Relaxed structures: Fm-3m Cu(100) on I41/amd YSi2(001)

5 cells of Cu(100) on 2 of YSi2(001), with [031] along [1-10]; the film is strained by −0.9% and −0.9% in the plane and +1.3% along its normal. The learned potential PET-MAD placed the film on the substrate, for up to three pairs of terminations. DFT then relaxed up to 6 Å on each side of the interface, with the rest of the substrate held and the rest of the film rigid, and the same atoms of each slab alone.

The interface (Cu35Si16Y8), relaxed in r2SCAN+rVV10:
59
Lattice="3.9527 3.9527 0 -3.9527 3.9527 0 0 0 38.4" pbc="T T F"
Si -1.973 3.947 6.592
Si 1.979 3.947 6.592
Y 0.004 1.974 7.688
Y 0.004 5.926 7.688
Si -1.973 3.949 8.88
Si 1.98 3.949 8.88
Si -1.973 1.973 10.129
Si -1.973 5.926 10.129
Y 0 3.951 11.32
Y 0 7.904 11.32
Si -1.976 1.976 12.438
Si 1.976 1.976 12.438
Si 0 1.976 13.69
Si 0 5.929 13.69
Y -1.979 3.953 14.837
Y 1.974 3.953 14.854
Si -0.003 1.978 16.032
Si -0.004 5.927 16.035
Si -0.107 3.949 17.303
Si -3.858 3.956 17.297
Y 1.988 2.155 18.304
Y 1.954 5.75 18.303
Si -0.523 3.85 19.6
Si -3.454 4.055 19.595
Cu -0.01 1.977 20.989
Cu -2.365 2.741 21.206
Cu -1.61 5.168 21.209
Cu 3.069 3.536 21.256
Cu 0.86 4.373 21.257
Cu 1.551 2.746 23.025
Cu -0.792 3.548 23.004
Cu -3.184 4.361 23.004
Cu 2.379 5.164 23.025
Cu -0.011 5.932 23.034
Cu -0.012 1.978 24.831
Cu -2.385 2.778 24.823
Cu 3.148 3.558 24.821
Cu 0.782 4.352 24.82
Cu -1.591 5.131 24.823
Cu 1.569 2.769 26.631
Cu -0.802 3.56 26.631
Cu -3.174 4.35 26.631
Cu 2.36 5.141 26.631
Cu -0.012 5.931 26.631
Cu -0.011 1.979 28.409
Cu -2.383 2.769 28.409
Cu 3.151 3.56 28.409
Cu 0.779 4.351 28.409
Cu -1.592 5.141 28.409
Cu 1.568 2.767 30.206
Cu -0.804 3.558 30.206
Cu -3.175 4.348 30.206
Cu 2.359 5.139 30.206
Cu -0.013 5.929 30.206
Cu -0.012 1.976 31.948
Cu -2.384 2.766 31.948
Cu 3.15 3.557 31.948
Cu 0.778 4.347 31.948
Cu -1.593 5.138 31.948

The strained slab of Fm-3m Cu(100) alone (Cu35), relaxed in r2SCAN+rVV10:
35
Lattice="3.9527 3.9527 0 -3.9527 3.9527 0 0 0 24" pbc="T T F"
Cu -0.012 1.977 6.646
Cu -2.384 2.768 6.646
Cu 3.15 3.558 6.645
Cu 0.778 4.348 6.646
Cu -1.594 5.14 6.646
Cu 1.569 2.768 8.398
Cu -0.803 3.559 8.398
Cu -3.175 4.349 8.398
Cu 2.359 5.14 8.398
Cu -0.013 5.93 8.398
Cu -0.012 1.978 10.2
Cu -2.384 2.768 10.201
Cu 3.15 3.559 10.201
Cu 0.778 4.349 10.201
Cu -1.594 5.14 10.2
Cu 1.569 2.768 12.001
Cu -0.803 3.559 12.001
Cu -3.174 4.35 12.001
Cu 2.359 5.14 12.001
Cu -0.012 5.931 12.001
Cu -0.012 1.978 13.779
Cu -2.384 2.769 13.779
Cu 3.15 3.559 13.779
Cu 0.779 4.35 13.779
Cu -1.593 5.141 13.779
Cu 1.567 2.766 15.577
Cu -0.804 3.557 15.577
Cu -3.176 4.347 15.577
Cu 2.358 5.138 15.577
Cu -0.014 5.928 15.577
Cu -0.013 1.975 17.318
Cu -2.384 2.765 17.318
Cu 3.15 3.556 17.318
Cu 0.778 4.346 17.318
Cu -1.594 5.137 17.318
